Relaxed point defects in Ge2GaSe2Al (R3m)

Each is one defect in a periodic cell, named by the atoms that it adds and removes. Nearby atoms may have rearranged, and its site needn't be the most stable one. Unless it was free, the lattice is the bulk crystal's, which may come from another functional.

One Ga vacancy (Al8Ga7Ge16Se16, charge +1), loosely relaxed in r2SCAN+rVV10:
47
Lattice="1.9314 -10.0358 0 -9.6569 -3.3453 0 0 -4.4604 -11.2036" pbc="T T T"
Se -5.802 -12.234 -9.669
Se -3.874 -8.915 -9.675
Se -3.936 -15.652 -9.515
Se -7.728 -15.615 -9.515
Se -1.844 -12.294 -9.543
Se -7.759 -8.906 -9.535
Se -0.006 -8.822 -9.538
Se -1.915 -5.564 -9.52
Al -3.87 -13.358 -8.635
Al -7.718 -13.335 -8.575
Al -5.782 -10.033 -8.566
Al -1.944 -10.018 -8.615
Al -3.877 -6.713 -8.562
Al 0.067 -13.412 -8.4
Al -7.788 -6.726 -8.394
Al 0.002 -6.622 -8.387
Ge -3.885 -13.352 -6.198
Ge -1.977 -10.029 -6.178
Ge -7.75 -13.368 -6.119
Ge -5.782 -10.042 -6.094
Ge -3.893 -6.679 -6.105
Ge -7.824 -6.793 -5.875
Ge 0.031 -6.56 -5.864
Ge -1.862 -3.392 -5.909
Ge -5.817 -14.45 -5.188
Ge -0.087 -11.093 -5.206
Ge -1.993 -7.81 -5.162
Ge -3.964 -4.421 -5.199
Ge -7.722 -11.132 -5.079
Ge -3.898 -11.145 -5.128
Ge -5.815 -7.827 -5.072
Ge -0.22 -4.33 -4.328
Ga 0.01 -11.148 -2.785
Ga -7.687 -4.478 -2.774
Ga -3.868 -4.486 -2.78
Ga -3.838 -11.189 -2.684
Ga -1.902 -7.841 -2.747
Ga -7.657 -11.129 -2.646
Ga -5.799 -7.902 -2.641
Se -1.674 -5.452 -2.196
Se 0.019 -2.525 -2.206
Se -7.768 -8.921 -1.745
Se -5.759 -5.609 -1.652
Se -5.754 -12.344 -1.589
Se 0.044 -8.961 -1.641
Se -3.794 -8.948 -1.591
Se -3.817 -2.263 -1.645

One Ga vacancy (Al8Ga7Ge16Se16, charge -1), loosely relaxed in r2SCAN+rVV10:
47
Lattice="1.9314 -10.0358 0 -9.6569 -3.3453 0 0 -4.4604 -11.2036" pbc="T T T"
Se -5.781 -12.201 -9.595
Se -1.874 -12.177 -9.61
Se -3.921 -8.852 -9.617
Se -7.733 -15.554 -9.548
Se -3.862 -15.569 -9.55
Se -7.779 -8.885 -9.494
Se -1.914 -5.555 -9.494
Se -0.009 -8.725 -9.441
Al -3.812 -13.3 -8.57
Al -1.968 -9.934 -8.559
Al -7.723 -13.293 -8.527
Al 0.006 -13.342 -8.499
Al -5.799 -9.996 -8.486
Al -3.875 -6.667 -8.465
Al -7.735 -6.644 -8.492
Al -0.009 -6.532 -8.226
Ge -7.753 -13.328 -6.089
Ge -3.77 -13.265 -6.129
Ge -1.991 -9.877 -6.118
Ge -7.666 -6.604 -6.05
Ge -1.992 -3.312 -6.055
Ge -5.822 -10.02 -6.031
Ge -3.884 -6.678 -6.009
Ge 0.005 -6.472 -5.694
Ge -5.716 -14.368 -5.304
Ge -0.096 -11.078 -5.315
Ge -3.843 -11.078 -5.158
Ge -7.723 -11.139 -5.071
Ge -5.799 -7.81 -5.092
Ge -3.892 -4.454 -5.114
Ge -1.944 -7.729 -5.038
Ge 0.011 -4.092 -4.968
Ga -0.011 -11.278 -2.921
Ga -7.694 -4.617 -2.925
Ga -3.846 -11.282 -2.727
Ga -5.873 -7.996 -2.653
Ga -3.827 -4.648 -2.678
Ga -7.658 -11.216 -2.645
Ga -1.976 -7.889 -2.611
Se 0.005 -2.831 -2.617
Se -5.759 -12.505 -1.656
Se 0.062 -9.12 -1.675
Se -5.866 -5.7 -1.671
Se -3.804 -2.342 -1.677
Se -7.717 -9.082 -1.604
Se -3.88 -9.094 -1.586
Se -1.97 -5.716 -1.62

One Ga vacancy (Al8Ga7Ge16Se16, charge -3), loosely relaxed in r2SCAN+rVV10:
47
Lattice="1.9314 -10.0358 0 -9.6569 -3.3453 0 0 -4.4604 -11.2036" pbc="T T T"
Se -7.732 -15.607 -9.558
Se -3.885 -15.604 -9.556
Se -1.919 -12.263 -9.586
Se -5.795 -12.239 -9.59
Se -7.739 -8.893 -9.557
Se -3.878 -8.897 -9.591
Se -0.007 -8.89 -9.592
Se -1.938 -5.557 -9.561
Al -7.734 -13.368 -8.525
Al -3.856 -13.364 -8.526
Al -5.803 -10.014 -8.502
Al -1.929 -10.025 -8.546
Al -3.865 -6.671 -8.497
Al 0.01 -13.379 -8.431
Al -7.748 -6.688 -8.415
Al -0.004 -6.669 -8.443
Ge -7.731 -13.373 -6.079
Ge -3.858 -13.395 -6.085
Ge -5.813 -10.029 -6.055
Ge -1.921 -10.04 -6.1
Ge -3.874 -6.7 -6.057
Ge -7.864 -6.758 -5.975
Ge -0.015 -6.544 -6.002
Ge -1.8 -3.429 -5.992
Ge -5.794 -14.515 -5.197
Ge -3.859 -11.156 -5.211
Ge -0.001 -11.184 -5.2
Ge -7.763 -11.145 -5.182
Ge -5.822 -7.789 -5.17
Ge -1.908 -7.809 -5.199
Ge -3.84 -4.452 -5.188
Ge -0.006 -4.472 -4.632
Ga -3.842 -11.177 -2.786
Ga 0.09 -11.151 -2.764
Ga -1.945 -7.745 -2.766
Ga -3.828 -4.567 -2.753
Ga -7.804 -4.493 -2.767
Ga -7.689 -11.072 -2.742
Ga -5.858 -7.898 -2.733
Se -5.746 -12.288 -1.7
Se -3.829 -8.973 -1.698
Se 0.008 -8.892 -1.71
Se -5.835 -5.614 -1.709
Se -1.984 -5.631 -1.672
Se -3.835 -2.262 -1.723
Se 0.002 -2.2 -1.707
Se -7.688 -8.96 -1.644

One Ga vacancy (Al8Ga7Ge16Se16, charge -2, atomic moments summing to 0.5 μB), loosely relaxed in r2SCAN+rVV10:
47
Lattice="1.9314 -10.0358 0 -9.6569 -3.3453 0 0 -4.4604 -11.2036" pbc="T T T"
Se -3.872 -15.576 -9.569
Se -5.8 -12.225 -9.59
Se -1.928 -12.229 -9.597
Se -3.886 -8.873 -9.601
Se -0.011 -8.861 -9.582
Se -7.728 -15.597 -9.529
Se -7.742 -8.885 -9.539
Se -1.927 -5.546 -9.534
Al -0.01 -13.355 -8.466
Al -7.737 -13.34 -8.522
Al -3.853 -13.338 -8.531
Al -5.789 -10.007 -8.503
Al -1.942 -9.994 -8.546
Al -7.723 -6.669 -8.45
Al -3.874 -6.664 -8.491
Al 0.001 -6.652 -8.428
Ge -7.737 -13.368 -6.077
Ge -3.854 -13.358 -6.087
Ge -5.808 -10.022 -6.054
Ge -1.945 -9.989 -6.097
Ge -7.723 -6.676 -6.001
Ge -3.871 -6.684 -6.045
Ge 0.002 -6.633 -5.967
Ge -1.937 -3.339 -6.02
Ge -5.78 -14.459 -5.182
Ge -3.855 -11.135 -5.186
Ge -0.032 -11.124 -5.19
Ge -7.721 -11.155 -5.135
Ge -5.787 -7.809 -5.117
Ge -1.934 -7.789 -5.138
Ge -3.877 -4.457 -5.147
Ge -0.003 -4.408 -5.038
Ga -3.836 -11.221 -2.751
Ga 0.068 -11.18 -2.763
Ga -7.799 -4.537 -2.762
Ga -7.681 -11.114 -2.699
Ga -5.851 -7.924 -2.68
Ga -1.941 -7.78 -2.706
Ga -3.834 -4.593 -2.714
Se -0.015 -2.407 -1.936
Se -5.747 -12.354 -1.671
Se -7.704 -8.985 -1.65
Se -3.825 -9.017 -1.663
Se 0.024 -8.951 -1.675
Se -5.848 -5.634 -1.678
Se -1.973 -5.643 -1.674
Se -3.831 -2.289 -1.69

One Al vacancy (Al7Ga8Ge16Se16, charge -1), relaxed in r2SCAN+rVV10:
47
Lattice="1.9314 -10.0358 0 -9.6569 -3.3453 0 0 -4.4604 -11.2036" pbc="T T T"
Se -5.814 -12.207 -9.573
Se -3.897 -8.876 -9.569
Se -3.83 -15.572 -9.549
Se -7.747 -8.89 -9.532
Se -0.009 -8.914 -9.539
Se -7.751 -15.609 -9.43
Se -1.889 -12.258 -9.45
Se -1.921 -5.455 -9.305
Al -7.704 -13.428 -8.577
Al -3.812 -13.291 -8.596
Al -1.969 -10.082 -8.587
Al -7.753 -6.594 -8.571
Al -5.812 -9.997 -8.53
Al -0.067 -6.676 -8.533
Al -3.796 -6.645 -8.545
Ge -7.686 -13.367 -6.107
Ge -3.903 -13.347 -6.119
Ge -5.802 -10.04 -6.063
Ge -1.976 -10.006 -6.111
Ge -7.669 -6.673 -6.097
Ge -3.87 -6.743 -6.083
Ge 0.028 -6.749 -6.063
Ge -1.924 -3.377 -5.768
Ge -0.004 -11.097 -5.271
Ge -5.786 -14.497 -5.168
Ge -3.864 -11.146 -5.167
Ge -1.925 -7.806 -5.152
Ge -3.94 -4.503 -5.236
Ge 0.091 -4.507 -5.216
Ge -7.7 -11.177 -5.137
Ge -5.787 -7.826 -5.147
Ga 0.003 -11.175 -2.796
Ga -7.721 -4.452 -2.751
Ga -3.856 -4.465 -2.781
Ga -0.004 -4.465 -2.765
Ga -7.718 -11.184 -2.723
Ga -3.874 -11.151 -2.745
Ga -5.796 -7.835 -2.735
Ga -1.929 -7.847 -2.737
Se -5.776 -5.581 -1.658
Se -1.927 -5.581 -1.674
Se -3.842 -2.247 -1.673
Se -0.006 -2.246 -1.661
Se -5.777 -12.283 -1.598
Se 0.004 -8.977 -1.632
Se -7.745 -8.935 -1.636
Se -3.86 -8.938 -1.604

One Al vacancy (Al7Ga8Ge16Se16, charge -3), relaxed in r2SCAN+rVV10:
47
Lattice="1.9314 -10.0358 0 -9.6569 -3.3453 0 0 -4.4604 -11.2036" pbc="T T T"
Se -1.982 -12.214 -9.555
Se -7.664 -15.561 -9.538
Se -3.818 -15.581 -9.491
Se -5.828 -12.21 -9.498
Se -7.758 -8.888 -9.484
Se -3.91 -8.894 -9.496
Se 0.004 -8.946 -9.494
Se -1.923 -5.615 -9.522
Al -7.708 -13.454 -8.503
Al -3.804 -13.291 -8.536
Al -1.964 -10.104 -8.525
Al -5.825 -10.001 -8.473
Al -0.095 -6.69 -8.505
Al -7.762 -6.585 -8.514
Al -3.769 -6.648 -8.5
Ge -1.924 -3.333 -6.477
Ge -3.842 -13.396 -6.065
Ge -1.899 -10.04 -6.051
Ge -7.737 -13.379 -6.036
Ge -5.794 -10.034 -6.017
Ge -7.741 -6.702 -6.045
Ge -3.861 -6.68 -6.037
Ge 0.007 -6.669 -6.036
Ge -5.781 -14.494 -5.172
Ge 0.018 -11.265 -5.214
Ge -3.841 -11.161 -5.171
Ge -1.923 -7.813 -5.157
Ge -3.752 -4.41 -5.238
Ge -0.102 -4.399 -5.222
Ge -7.73 -11.152 -5.135
Ge -5.795 -7.794 -5.146
Ga -3.856 -11.168 -2.751
Ga -0.002 -11.163 -2.79
Ga -7.723 -4.482 -2.755
Ga -3.853 -4.468 -2.815
Ga -0.007 -4.469 -2.8
Ga -7.727 -11.16 -2.717
Ga -5.801 -7.825 -2.73
Ga -1.922 -7.815 -2.735
Se -5.779 -12.29 -1.62
Se -7.725 -8.931 -1.612
Se -3.859 -8.942 -1.617
Se 0.01 -8.933 -1.61
Se -5.785 -5.594 -1.635
Se -1.929 -5.582 -1.638
Se -3.858 -2.253 -1.64
Se 0.008 -2.245 -1.642

One Al vacancy (Al7Ga8Ge16Se16, charge -2, atomic moments summing to 0.6 μB), relaxed in r2SCAN+rVV10:
47
Lattice="1.9314 -10.0358 0 -9.6569 -3.3453 0 0 -4.4604 -11.2036" pbc="T T T"
Se -7.721 -15.59 -9.461
Se -3.826 -15.57 -9.526
Se -5.819 -12.208 -9.546
Se -1.918 -12.245 -9.484
Se -7.75 -8.888 -9.512
Se -3.902 -8.882 -9.544
Se -0.01 -8.926 -9.525
Se -1.923 -5.515 -9.385
Al -3.809 -13.288 -8.567
Al -1.97 -10.091 -8.56
Al -7.708 -13.43 -8.544
Al -5.815 -9.999 -8.507
Al -0.074 -6.684 -8.516
Al -7.754 -6.591 -8.543
Al -3.791 -6.648 -8.52
Ge -7.707 -13.365 -6.078
Ge -3.884 -13.374 -6.096
Ge -1.943 -10.015 -6.089
Ge -7.694 -6.688 -6.075
Ge -3.872 -6.722 -6.058
Ge -1.929 -3.36 -6.127
Ge -5.796 -10.039 -6.045
Ge 0.025 -6.715 -6.05
Ge -5.788 -14.499 -5.166
Ge -3.851 -11.155 -5.173
Ge 0.004 -11.155 -5.245
Ge -1.922 -7.808 -5.151
Ge -3.872 -4.47 -5.234
Ge 0.017 -4.463 -5.22
Ge -7.709 -11.164 -5.131
Ge -5.792 -7.818 -5.139
Ga -3.862 -11.161 -2.751
Ga -0.001 -11.178 -2.801
Ga -3.848 -4.462 -2.8
Ga -0.013 -4.461 -2.789
Ga -7.725 -11.178 -2.713
Ga -5.794 -7.832 -2.724
Ga -1.923 -7.832 -2.733
Ga -7.723 -4.464 -2.748
Se -1.928 -5.578 -1.658
Se -3.847 -2.251 -1.655
Se -0.004 -2.246 -1.652
Se -5.772 -12.284 -1.604
Se 0.005 -8.967 -1.622
Se -7.742 -8.932 -1.634
Se -3.854 -8.945 -1.608
Se -5.774 -5.582 -1.649

One Ge vacancy (Al8Ga8Ge15Se16, charge +2), relaxed in r2SCAN+rVV10:
47
Lattice="1.9314 -10.0358 0 -9.6569 -3.3453 0 0 -4.4604 -11.2036" pbc="T T T"
Se -3.815 -15.651 -9.586
Se -5.695 -12.309 -9.596
Se -3.758 -8.979 -9.601
Se -7.659 -8.946 -9.592
Se 0.072 -8.93 -9.582
Se -7.726 -15.657 -9.475
Se -1.872 -5.537 -9.491
Se -1.699 -12.397 -9.304
Al -5.714 -10.071 -8.564
Al -7.677 -6.72 -8.553
Al -3.806 -6.748 -8.562
Al 0.063 -6.706 -8.555
Al -7.642 -13.38 -8.539
Al -3.78 -13.436 -8.512
Al -1.829 -10.072 -8.509
Al 0.228 -13.503 -8.153
Ge -3.698 -13.418 -6.06
Ge -7.658 -13.33 -6.082
Ge -1.814 -10.174 -6.058
Ge -5.765 -10.052 -6.098
Ge -3.873 -6.771 -6.104
Ge -7.865 -6.638 -6.078
Ge -0.115 -6.589 -6.082
Ge -0.926 -3.93 -5.585
Ge -5.75 -14.447 -5.11
Ge 0.167 -11.289 -5.138
Ge -3.853 -11.161 -5.124
Ge -7.799 -11.034 -5.146
Ge -1.955 -7.873 -5.136
Ge -5.923 -7.799 -5.15
Ge -3.672 -4.54 -5.144
Ga -0.196 -4.347 -3.015
Ga -7.782 -11.146 -2.731
Ga -3.899 -11.143 -2.696
Ga -0.018 -11.149 -2.696
Ga -5.817 -7.779 -2.736
Ga -1.985 -7.831 -2.716
Ga -7.737 -4.417 -2.687
Ga -3.865 -4.446 -2.701
Se -7.902 -8.816 -1.877
Se -1.907 -5.56 -1.702
Se -0.018 -2.265 -1.681
Se -5.847 -12.226 -1.592
Se -3.915 -8.913 -1.599
Se -0.04 -8.931 -1.622
Se -5.79 -5.554 -1.628
Se -3.876 -2.224 -1.614

One Ge vacancy (Al8Ga8Ge15Se16, charge -2), loosely relaxed in r2SCAN+rVV10:
47
Lattice="1.9314 -10.0358 0 -9.6569 -3.3453 0 0 -4.4604 -11.2036" pbc="T T T"
Se -5.815 -12.172 -9.653
Se -3.816 -15.529 -9.604
Se -7.768 -8.856 -9.56
Se -0.025 -8.884 -9.587
Se -3.913 -8.829 -9.645
Se -1.898 -12.227 -9.489
Se -7.788 -15.609 -9.357
Se -1.923 -5.332 -9.087
Al -7.692 -13.375 -8.605
Al -3.831 -13.247 -8.616
Al -5.819 -9.968 -8.579
Al -2.001 -10.041 -8.623
Al -7.72 -6.553 -8.579
Al -0.044 -6.678 -8.502
Al -3.828 -6.637 -8.536
Ge -7.704 -13.36 -6.15
Ge -3.917 -13.384 -6.152
Ge -1.959 -9.982 -6.16
Al -1.91 -3.457 -6.214
Ge -5.788 -10.062 -6.106
Ge -3.907 -6.758 -6.093
Ge 0.09 -6.761 -6.053
Ge -7.627 -6.71 -6.119
Ge -0.007 -11.189 -5.454
Ge -3.891 -4.491 -5.345
Ge 0.061 -4.485 -5.321
Ge -5.809 -14.516 -5.229
Ge -3.842 -11.164 -5.235
Ge -5.777 -7.873 -5.152
Ge -1.919 -7.789 -5.215
Ge -7.658 -11.205 -5.144
Ga -0.002 -11.219 -2.999
Ga -3.855 -4.48 -2.924
Ga -0.005 -4.477 -2.897
Ga -3.879 -11.173 -2.805
Ga -5.803 -7.86 -2.751
Ga -1.939 -7.85 -2.803
Ga -7.732 -4.48 -2.811
Ga -7.713 -11.197 -2.744
Se -1.929 -5.585 -1.751
Se -3.829 -2.263 -1.778
Se 0.001 -9.028 -1.742
Se -7.775 -8.935 -1.665
Se -5.76 -5.585 -1.722
Se -0.032 -2.264 -1.746
Se -5.775 -12.315 -1.626
Se -3.857 -8.964 -1.636

One Ge vacancy (Al8Ga8Ge15Se16, charge -4), loosely relaxed in r2SCAN+rVV10:
47
Lattice="1.9314 -10.0358 0 -9.6569 -3.3453 0 0 -4.4604 -11.2036" pbc="T T T"
Se -7.621 -15.545 -9.589
Se -1.957 -12.217 -9.556
Se -3.916 -8.88 -9.564
Se -1.923 -5.658 -9.606
Se -3.804 -15.553 -9.543
Se -5.826 -12.193 -9.548
Se 0.005 -8.951 -9.546
Se -7.748 -8.885 -9.545
Al -3.812 -13.272 -8.559
Al -1.977 -10.082 -8.563
Al -0.084 -6.688 -8.552
Al -7.703 -13.443 -8.538
Al -5.817 -9.988 -8.518
Al -7.737 -6.587 -8.548
Al -3.773 -6.639 -8.539
Al -1.943 -3.347 -6.585
Ge -7.761 -13.37 -6.074
Ge -3.86 -13.415 -6.102
Ge -5.8 -10.029 -6.065
Ge -1.909 -10.005 -6.101
Ge -7.745 -6.712 -6.092
Ge -3.885 -6.657 -6.075
Ge 0.012 -6.657 -6.088
Ge -0.012 -11.285 -5.331
Ge -3.739 -4.385 -5.322
Ge -0.142 -4.375 -5.321
Ge -5.808 -14.501 -5.223
Ge -3.843 -11.164 -5.243
Ge -7.731 -11.147 -5.172
Ge -5.799 -7.799 -5.179
Ge -1.933 -7.781 -5.212
Ga -0.016 -11.116 -2.903
Ga -3.919 -4.504 -2.901
Ga 0.073 -4.531 -2.893
Ga -3.853 -11.194 -2.819
Ga -5.802 -7.866 -2.75
Ga -1.879 -7.783 -2.79
Ga -7.742 -4.548 -2.808
Ga -7.721 -11.147 -2.742
Se -3.851 -2.263 -1.752
Se -0.046 -2.268 -1.764
Se -5.775 -12.338 -1.704
Se -3.806 -8.955 -1.697
Se -1.946 -5.544 -1.748
Se -7.603 -9.008 -1.55
Se 0.023 -8.852 -1.618
Se -5.874 -5.676 -1.627

One Ge vacancy (Al8Ga8Ge15Se16, charge +1, atomic moments summing to 0.6 μB), relaxed in r2SCAN+rVV10:
47
Lattice="1.9314 -10.0358 0 -9.6569 -3.3453 0 0 -4.4604 -11.2036" pbc="T T T"
Se -3.79 -15.649 -9.591
Se -5.688 -12.311 -9.576
Se -3.757 -8.984 -9.58
Se 0.084 -8.955 -9.592
Se -7.653 -8.949 -9.584
Se -7.7 -15.668 -9.48
Se -1.85 -5.555 -9.496
Se -1.679 -12.408 -9.266
Al -7.638 -13.401 -8.521
Al -3.771 -13.444 -8.49
Al -5.716 -10.071 -8.544
Al -1.817 -10.076 -8.49
Al -7.647 -6.716 -8.533
Al -3.787 -6.742 -8.544
Al 0.076 -6.736 -8.538
Al 0.273 -13.532 -8.129
Ge -7.684 -13.364 -6.066
Ge -5.768 -10.052 -6.081
Ge -7.864 -6.69 -6.071
Ge -3.859 -6.734 -6.088
Ge -0.07 -6.566 -6.078
Ge -3.73 -13.418 -6.042
Ge -1.829 -10.141 -6.043
Ge -0.924 -3.931 -5.61
Ge -7.79 -11.07 -5.161
Ge -5.889 -7.793 -5.167
Ge -5.762 -14.48 -5.13
Ge 0.114 -11.319 -5.143
Ge -3.854 -11.158 -5.134
Ge -1.933 -7.843 -5.15
Ge -3.672 -4.483 -5.148
Ga -0.245 -4.317 -3.062
Ga -5.835 -7.769 -2.753
Ga -7.793 -11.136 -2.746
Ga -3.895 -11.136 -2.707
Ga -0.031 -11.129 -2.711
Ga -1.98 -7.811 -2.728
Ga -7.747 -4.428 -2.706
Ga -3.897 -4.449 -2.716
Se -7.93 -8.801 -1.913
Se -1.929 -5.551 -1.702
Se -0.03 -2.249 -1.683
Se -5.849 -12.225 -1.614
Se -3.922 -8.901 -1.617
Se -0.042 -8.913 -1.612
Se -5.812 -5.561 -1.613
Se -3.889 -2.22 -1.612

One Ge vacancy (Al8Ga8Ge15Se16, charge -3, atomic moments summing to 0.4 μB), relaxed in r2SCAN+rVV10:
47
Lattice="1.9314 -10.0358 0 -9.6569 -3.3453 0 0 -4.4604 -11.2036" pbc="T T T"
Se -7.664 -15.565 -9.562
Se -3.794 -15.556 -9.56
Se -5.818 -12.186 -9.579
Se -3.91 -8.878 -9.581
Se 0.008 -8.94 -9.558
Se -1.934 -12.224 -9.515
Se -7.756 -8.872 -9.542
Se -1.907 -5.542 -9.49
Al -7.691 -13.436 -8.569
Al -3.821 -13.278 -8.579
Al -1.972 -10.067 -8.575
Al -7.731 -6.569 -8.572
Al -3.765 -6.642 -8.555
Al -5.82 -9.984 -8.536
Al -0.074 -6.691 -8.548
Al -1.946 -3.355 -6.365
Ge -7.74 -13.371 -6.106
Ge -3.887 -13.398 -6.118
Ge -5.791 -10.04 -6.076
Ge -1.926 -9.997 -6.111
Ge -7.71 -6.703 -6.112
Ge -3.882 -6.687 -6.099
Ge 0.036 -6.693 -6.085
Ge -0.008 -11.218 -5.327
Ge -3.823 -4.432 -5.311
Ge -0.054 -4.423 -5.317
Ge -5.811 -14.506 -5.227
Ge -7.708 -11.169 -5.178
Ge -3.841 -11.163 -5.231
Ge -5.787 -7.813 -5.199
Ge -1.93 -7.779 -5.216
Ga -0.01 -11.154 -2.897
Ga -3.889 -4.491 -2.892
Ga 0.009 -4.495 -2.897
Ga -7.721 -11.178 -2.756
Ga -3.867 -11.186 -2.809
Ga -5.805 -7.861 -2.783
Ga -1.91 -7.824 -2.798
Ga -7.731 -4.519 -2.809
Se -5.776 -12.326 -1.67
Se -3.841 -8.954 -1.676
Se -5.815 -5.64 -1.673
Se -1.938 -5.574 -1.738
Se -3.851 -2.262 -1.734
Se -0.026 -2.268 -1.734
Se -7.712 -8.958 -1.65
Se 0.011 -8.93 -1.648

One Se vacancy (Al8Ga8Ge16Se15, charge +2), relaxed in r2SCAN+rVV10:
47
Lattice="1.9314 -10.0358 0 -9.6569 -3.3453 0 0 -4.4604 -11.2036" pbc="T T T"
Se -7.743 -15.608 -9.561
Se -3.872 -15.586 -9.56
Se -1.918 -12.261 -9.57
Se -5.786 -12.236 -9.567
Se -7.722 -8.892 -9.573
Se -3.868 -8.88 -9.56
Se 0.001 -8.895 -9.58
Se -1.946 -5.535 -9.529
Al -7.719 -13.368 -8.55
Al -1.929 -10.025 -8.557
Al -3.857 -13.36 -8.515
Al -0.002 -13.352 -8.468
Al -5.791 -10.011 -8.521
Al -7.728 -6.673 -8.511
Al -3.876 -6.661 -8.497
Al 0.007 -6.664 -8.544
Ge -7.68 -13.399 -6.088
Ge -3.867 -13.379 -6.054
Ge -1.962 -10.057 -6.095
Ge 0.009 -6.655 -6.084
Ge -5.773 -10.01 -6.046
Ge -7.721 -6.688 -6.05
Ge -3.888 -6.668 -6.026
Ge -1.935 -3.353 -5.992
Ge -7.736 -11.168 -5.256
Ge -1.902 -7.824 -5.27
Ge -5.777 -14.507 -5.156
Ge -3.864 -11.163 -5.159
Ge 0.008 -11.095 -5.237
Ge -5.803 -7.798 -5.131
Ge 0.019 -4.456 -5.149
Ge -3.882 -4.447 -5.128
Ga 0.009 -11.552 -2.877
Ga -7.351 -10.989 -2.892
Ga -2.291 -7.626 -2.904
Ga -3.807 -11.141 -2.741
Ga -5.833 -7.782 -2.701
Ga -7.732 -4.477 -2.739
Ga -3.939 -4.475 -2.703
Ga 0.007 -4.547 -2.737
Se -5.757 -12.274 -1.602
Se -7.731 -8.992 -1.571
Se -3.862 -8.922 -1.592
Se -5.83 -5.588 -1.559
Se -1.956 -5.611 -1.607
Se -0.003 -2.286 -1.611
Se -3.839 -2.232 -1.571

One Se vacancy (Al8Ga8Ge16Se15, charge -2), relaxed in r2SCAN+rVV10:
47
Lattice="1.9314 -10.0358 0 -9.6569 -3.3453 0 0 -4.4604 -11.2036" pbc="T T T"
Se -7.772 -15.618 -9.623
Se -3.907 -15.57 -9.623
Se -5.806 -12.215 -9.619
Se -1.943 -12.233 -9.585
Se -7.755 -8.901 -9.567
Se -3.908 -8.88 -9.554
Se -0.027 -8.885 -9.607
Se -1.967 -5.527 -9.541
Al -7.732 -13.369 -8.586
Al -3.885 -13.35 -8.537
Al -0.024 -13.337 -8.457
Al -5.832 -10.019 -8.469
Al -1.947 -9.991 -8.505
Al -7.752 -6.664 -8.531
Al -0.033 -6.678 -8.488
Al -3.918 -6.645 -8.503
Ge -7.745 -13.369 -6.155
Ge -3.893 -13.357 -6.08
Ge -1.959 -9.969 -6.07
Ge -7.763 -6.676 -6.074
Ge -3.901 -6.671 -6.06
Ge -0.067 -6.706 -6.058
Ge -5.856 -10.043 -6.006
Ge -1.957 -3.291 -5.997
Ge -5.826 -14.478 -5.184
Ge -3.871 -11.13 -5.174
Ge -5.836 -7.793 -5.165
Ge -0.024 -4.468 -5.167
Ge -3.898 -4.436 -5.163
Ge -7.797 -11.188 -5.131
Ge -0.012 -11.069 -5.147
Ge -1.997 -7.773 -5.065
Ga -8.005 -11.731 -2.717
Ga -3.8 -11.13 -2.737
Ga 0.358 -10.671 -2.726
Ga -5.822 -7.929 -2.733
Ga -7.65 -4.507 -2.741
Ga 0.012 -4.536 -2.731
Ga -3.781 -4.389 -2.732
Ga -1.545 -8.01 -2.569
Se -5.688 -12.339 -1.666
Se -7.8 -9.2 -1.741
Se -3.878 -8.93 -1.67
Se -5.728 -5.624 -1.673
Se -1.939 -5.55 -1.654
Se 0.115 -2.299 -1.665
Se -3.662 -2.029 -1.745

One Se vacancy (Al8Ga8Ge16Se15, charge -4), relaxed in r2SCAN+rVV10:
47
Lattice="1.9314 -10.0358 0 -9.6569 -3.3453 0 0 -4.4604 -11.2036" pbc="T T T"
Se -7.748 -15.594 -9.604
Se -3.886 -15.585 -9.614
Se -1.926 -12.254 -9.61
Se -5.797 -12.245 -9.603
Se -7.723 -8.892 -9.609
Se -3.846 -8.893 -9.641
Se 0.002 -8.897 -9.609
Se -1.939 -5.534 -9.598
Al -3.863 -13.362 -8.531
Al -0.002 -13.355 -8.468
Al -7.741 -13.348 -8.492
Al -5.774 -10.008 -8.525
Al -1.921 -10.007 -8.513
Al -7.736 -6.674 -8.53
Al -3.863 -6.68 -8.527
Al 0.004 -6.681 -8.51
Ge -7.775 -13.355 -6.074
Ge -3.867 -13.378 -6.079
Ge -5.809 -10.052 -6.09
Ge -1.908 -10.024 -6.095
Ge -7.739 -6.691 -6.077
Ge -3.823 -6.717 -6.08
Ge -0.006 -6.721 -6.097
Ge -1.924 -3.279 -6.022
Ge -5.822 -14.483 -5.195
Ge -3.845 -11.137 -5.182
Ge -5.787 -7.812 -5.199
Ge -3.854 -4.471 -5.196
Ge -0.008 -4.491 -5.172
Ge -7.726 -11.142 -5.093
Ge -1.908 -7.83 -5.069
Ge -0.011 -11.101 -5.017
Ga -5.812 -7.898 -2.76
Ga -3.828 -4.449 -2.76
Ga -3.869 -11.193 -2.725
Ga -7.743 -4.467 -2.748
Ga 0.01 -4.475 -2.715
Ga -8.257 -11.441 -2.598
Ga -1.35 -8.138 -2.56
Ga -0.018 -10.506 -2.475
Se -5.797 -12.304 -1.709
Se -3.884 -8.951 -1.726
Se -7.727 -8.933 -1.663
Se -5.773 -5.622 -1.739
Se -1.941 -5.571 -1.706
Se -3.892 -2.279 -1.68
Se 0.032 -2.254 -1.704
